Relaxed structures: Pa-3 RuS2(100) on I-42m Cu2WS4(001)

1 cell of RuS2(100) on 1 of Cu2WS4(001), with [001] along [100]; the film is strained by −3.9% and −3.9% in the plane and +1.5% along its normal. The learned potential PET-MAD placed the film on the substrate, for up to three pairs of terminations. DFT then relaxed up to 6 Å on each side of the interface, with the rest of the substrate held and the rest of the film rigid, and the same atoms of each slab alone.

The interface (8 Cu, 16 Ru, 48 S and 4 W atoms), relaxed in r2SCAN+rVV10:
76
Lattice="5.3975 0 0 0 5.3975 0 0 0 56" pbc="T T F"
S 1.407 1.408 7.577
S 3.988 3.987 7.577
Cu 2.697 0 8.876
Cu 0 2.694 8.88
W 2.698 2.698 8.864
S 3.982 1.41 10.163
S 1.409 3.984 10.162
S 1.288 1.288 12.695
S 4.109 4.109 12.695
W 0 0 13.983
Cu 2.699 0 13.983
Cu 0 2.699 13.983
S 4.109 1.288 15.272
S 1.288 4.109 15.272
S 1.411 1.411 17.747
S 3.987 3.987 17.747
Cu 2.699 0 19.036
Cu 0 2.699 19.036
W 2.699 2.699 19.036
S 3.987 1.411 20.324
S 1.411 3.987 20.324
S 1.255 1.314 22.797
S 4.11 4.073 22.801
Cu 2.685 0.005 24.036
Cu 5.39 2.693 24.148
W 5.384 5.391 24.083
S 4.051 1.225 25.384
S 1.332 4.158 25.387
S 1.492 1.872 27.196
S 4.183 3.507 27.196
Ru 3.603 1.358 27.855
Ru 0.9 4.015 27.854
S 0.326 0.737 28.475
S 3.022 4.634 28.48
S 3.043 1.931 29.986
S 0.345 3.431 29.989
Ru 0.948 1.327 30.662
Ru 3.647 4.032 30.663
S 4.247 0.737 31.323
S 1.547 4.623 31.323
S 4.25 3.434 32.849
S 1.554 1.921 32.852
Ru 3.654 1.331 33.509
Ru 0.955 4.028 33.51
S 0.358 0.737 34.172
S 3.059 4.624 34.169
S 3.06 1.924 35.7
S 0.357 3.435 35.698
Ru 0.959 1.329 36.36
Ru 3.653 4.026 36.36
S 4.254 0.734 37.019
S 1.552 4.619 37.02
S 4.25 3.434 38.549
S 1.554 1.921 38.552
Ru 3.654 1.331 39.209
Ru 0.955 4.028 39.21
S 0.358 0.737 39.872
S 3.059 4.624 39.869
S 3.06 1.924 41.4
S 0.357 3.435 41.398
Ru 0.959 1.329 42.06
Ru 3.653 4.026 42.06
S 4.254 0.734 42.719
S 1.552 4.619 42.72
S 1.548 1.925 44.248
S 4.248 3.43 44.247
Ru 3.652 1.316 44.916
Ru 0.953 4.038 44.919
S 0.336 0.734 45.591
S 3.037 4.62 45.59
S 2.994 1.916 47.104
S 0.293 3.433 47.106
Ru 0.871 1.3 47.646
Ru 3.567 4.046 47.645
S 4.178 0.757 48.412
S 1.479 4.591 48.414

The strained slab of Pa-3 RuS2(100) alone (16 Ru and 32 S atoms), relaxed in r2SCAN+rVV10:
48
Lattice="5.3975 0 0 0 5.3975 0 0 0 34.56" pbc="T T F"
S 1.468 1.881 6.634
S 4.167 3.477 6.634
Ru 3.55 1.337 7.409
Ru 0.852 4.021 7.41
S 0.279 0.745 7.971
S 2.978 4.612 7.971
S 3.02 1.926 9.474
S 0.321 3.431 9.474
Ru 0.932 1.333 10.151
Ru 3.631 4.024 10.151
S 4.228 0.731 10.822
S 1.529 4.626 10.822
S 1.537 1.921 12.347
S 4.234 3.434 12.343
Ru 3.638 1.331 13.003
Ru 0.939 4.028 13.004
S 0.342 0.737 13.666
S 3.042 4.624 13.664
S 3.044 1.924 15.194
S 0.341 3.435 15.192
Ru 0.943 1.329 15.854
Ru 3.637 4.026 15.855
S 4.237 0.734 16.513
S 1.535 4.619 16.514
S 1.537 1.921 18.046
S 4.234 3.434 18.043
Ru 3.638 1.331 18.703
Ru 0.939 4.028 18.704
S 0.342 0.737 19.366
S 3.042 4.624 19.364
S 3.044 1.924 20.894
S 0.341 3.435 20.892
Ru 0.943 1.329 21.554
Ru 3.637 4.026 21.555
S 4.237 0.734 22.213
S 1.535 4.619 22.214
S 1.532 1.925 23.743
S 4.231 3.43 23.741
Ru 3.635 1.316 24.411
Ru 0.937 4.038 24.413
S 0.32 0.734 25.086
S 3.02 4.62 25.084
S 2.977 1.916 26.598
S 0.277 3.433 26.6
Ru 0.855 1.3 27.14
Ru 3.551 4.046 27.14
S 4.162 0.757 27.906
S 1.463 4.591 27.909
